Relaxed surfaces of YZnAsO (P4/nmm)

Miller indices refer to the conventional cell with roughly a = 4.0 Å, c = 9.0 Å. A slab's termination, or an adsorbate's site, needn't be the most stable one. Unless it was free, the lattice is the bulk crystal's, which may come from another functional.

A (100) slab (6 As, 6 O, 6 Y and 6 Zn atoms), relaxed in r2SCAN+rVV10:
24
Lattice="3.8951 0 0 0 8.6607 0 0 0 25.0377" pbc="T T F"
As 2.921 7.044 7.434
O 0.974 3.981 7.619
Zn 0.974 8.345 7.753
Y 2.921 3.085 7.873
Y 0.974 5.364 9.425
Zn 2.921 8.443 9.54
As 0.974 1.478 9.556
O 2.921 4.312 9.583
O 0.974 4.345 11.496
Y 2.921 3.256 11.584
As 2.921 7.03 11.603
Zn 0.974 8.6 11.551
As 0.974 1.631 13.435
Zn 2.921 0.06 13.486
O 2.921 4.315 13.542
Y 0.974 5.405 13.454
Zn 0.974 0.218 15.497
O 0.974 4.349 15.455
As 2.921 7.182 15.481
Y 2.921 3.297 15.612
Y 0.974 5.575 17.165
Zn 2.921 0.316 17.285
O 2.921 4.68 17.419
As 0.974 1.617 17.604

A (100) slab (10 As, 10 O, 10 Y and 10 Zn atoms), relaxed in r2SCAN+rVV10 with the first 16 atoms held:
40
Lattice="3.8951 0 0 0 8.6607 0 0 0 32.8278" pbc="T T F"
Zn 2.921 0 13.493
As 0.974 1.6 13.493
O 2.921 4.33 13.493
Y 0.974 5.403 13.493
Zn 0.974 0 15.44
Y 2.921 3.257 15.44
O 0.974 4.33 15.44
As 2.921 7.061 15.44
Zn 2.921 0 17.388
As 0.974 1.6 17.388
O 2.921 4.33 17.388
Y 0.974 5.403 17.388
Zn 0.974 0 19.335
Y 2.921 3.257 19.335
O 0.974 4.33 19.335
As 2.921 7.061 19.335
As 2.921 7.086 7.404
O 0.974 4.032 7.608
Zn 0.974 8.381 7.734
Y 2.921 3.137 7.849
Y 0.974 5.405 9.432
As 0.974 1.519 9.542
Zn 2.921 8.476 9.517
O 2.921 4.35 9.569
Y 2.921 3.269 11.54
O 0.974 4.351 11.492
Zn 0.974 8.634 11.535
As 2.921 7.051 11.563
Zn 2.921 0.027 21.293
As 0.974 1.609 21.265
O 2.921 4.309 21.336
Y 0.974 5.392 21.288
Zn 0.974 0.184 23.311
O 0.974 4.31 23.259
As 2.921 7.141 23.286
Y 2.921 3.256 23.396
Y 0.974 5.524 24.979
Zn 2.921 0.279 25.094
O 2.921 4.629 25.22
As 0.974 1.574 25.424
